Relaxed crystal structures

AcUO4 (C2/m), relaxed in r2SCAN:
{"group": "C2/m", "cell": {"a": 6.715, "b": 4.143, "c": 6.776, "beta": 109.82}, "sites": [["Ac", "2a", 0, 0, 0], ["U", "2d", 0, 0.5, 0.5], ["O", "4i", 0.1437, 0, 0.4115], ["O", "4i", 0.3974, 0, 0.1659]]}

AcNpO4 (C2/m), relaxed in r2SCAN:
{"group": "C2/m", "cell": {"a": 6.67, "b": 4.158, "c": 6.782, "beta": 110.37}, "sites": [["Ac", "2a", 0, 0, 0], ["Np", "2d", 0, 0.5, 0.5], ["O", "4i", 0.1462, 0, 0.4111], ["O", "4i", 0.4019, 0, 0.1671]]}

PaSbO4 (C2/c), relaxed in r2SCAN:
{"group": "C2/c", "cell": {"a": 13.32, "b": 5.463, "c": 5.662, "beta": 106.98}, "sites": [["Pa", "4c", 0.25, 0.25, 0], ["Sb", "4e", 0, 0.3316, 0.25], ["O", "8f", 0.1975, 0.0575, 0.6621], ["O", "8f", 0.0893, 0.4244, 0.9823]]}
